Relaxed structures: In0.8125Ga0.1875As/AlAs on In0.375Al0.625As(001)

Each layer is strained to the substrate's lattice, and an alloy is one quasirandom cell.

A superlattice of the two layers (Al24As48Ga5In19), relaxed in r2SCAN:
96
Lattice="8.235 0 0 0 8.235 0 0 0 35.1068" pbc="T T T"
Ga 4.139 4.142 0.803
In 8.209 4.136 0.814
In 4.139 8.218 0.815
In 8.201 8.214 0.856
As 2.158 4.123 2.238
As 6.074 4.207 2.337
As 2.073 0.003 2.374
As 6.145 8.13 2.475
In 2.106 2.106 3.89
In 6.137 2.092 3.895
In 2.091 6.137 3.892
Ga 6.126 6.127 3.895
As 8.132 6.154 5.321
As 0.006 2.064 5.414
As 4.204 6.077 5.446
As 4.119 2.155 5.538
Ga 4.135 4.135 6.967
In 8.222 4.135 6.968
In 4.131 8.212 6.974
In 8.216 8.205 6.965
As 2.161 4.133 8.432
As 6.077 4.119 8.455
As 6.166 -0.001 8.578
As 2.065 8.227 8.553
In 2.104 2.103 10.104
In 6.138 2.102 10.107
In 2.103 6.138 10.102
In 6.135 6.135 10.105
As 8.228 2.076 11.649
As 0 6.156 11.624
As 4.133 2.162 11.783
As 4.12 6.077 11.76
In 8.214 4.132 13.244
In 4.136 8.223 13.247
In 8.207 8.218 13.214
Ga 4.135 4.136 13.258
As 2.152 4.12 14.693
As 2.045 0.004 14.775
As 6.084 4.209 14.784
As 6.181 8.134 14.867
In 2.077 2.085 16.32
In 6.161 2.075 16.313
In 2.071 6.157 16.32
Ga 6.158 6.152 16.319
As 4.21 6.176 17.841
As 8.137 6.153 17.807
As 4.122 2.059 17.936
As 8.233 2.075 17.901
Al 4.137 4.137 19.241
Al 8.215 4.134 19.234
Al 4.137 8.216 19.237
Al 8.215 8.215 19.201
As 2.056 4.14 20.595
As 6.179 4.122 20.638
As 2.05 8.211 20.581
As 6.185 8.23 20.622
Al 2.055 2.057 21.958
Al 6.18 2.057 21.997
Al 2.055 6.178 21.996
Al 6.181 6.178 22.008
As 0.01 2.058 23.364
As 4.108 2.057 23.358
As 0.004 6.178 23.381
As 4.115 6.178 23.374
Al 4.115 0.003 24.748
Al 0.004 4.115 24.749
Al 4.115 4.115 24.747
Al 0.004 0.004 24.75
As 2.059 0.001 26.128
As 6.177 0.003 26.124
As 2.058 4.117 26.131
As 6.178 4.116 26.126
Al 2.058 2.057 27.506
Al 6.179 2.057 27.506
Al 2.057 6.179 27.506
Al 6.179 6.179 27.506
As 0.002 2.051 28.888
As 4.117 2.058 28.875
As 0.003 6.185 28.893
As 4.116 6.178 28.88
Al 0.004 0.004 30.29
Al 4.115 0.004 30.256
Al 0.004 4.115 30.254
Al 4.115 4.115 30.25
As 6.157 0.004 31.649
As 2.06 4.109 31.633
As 6.176 4.114 31.615
As 2.08 0.01 31.666
Al 6.16 2.075 33.015
Al 2.075 6.161 33.013
Al 6.16 6.161 33
Al 2.077 2.075 33.052
As 8.229 6.186 34.317
As 8.215 2.047 34.358
As 4.14 2.154 34.435
As 4.124 6.086 34.393
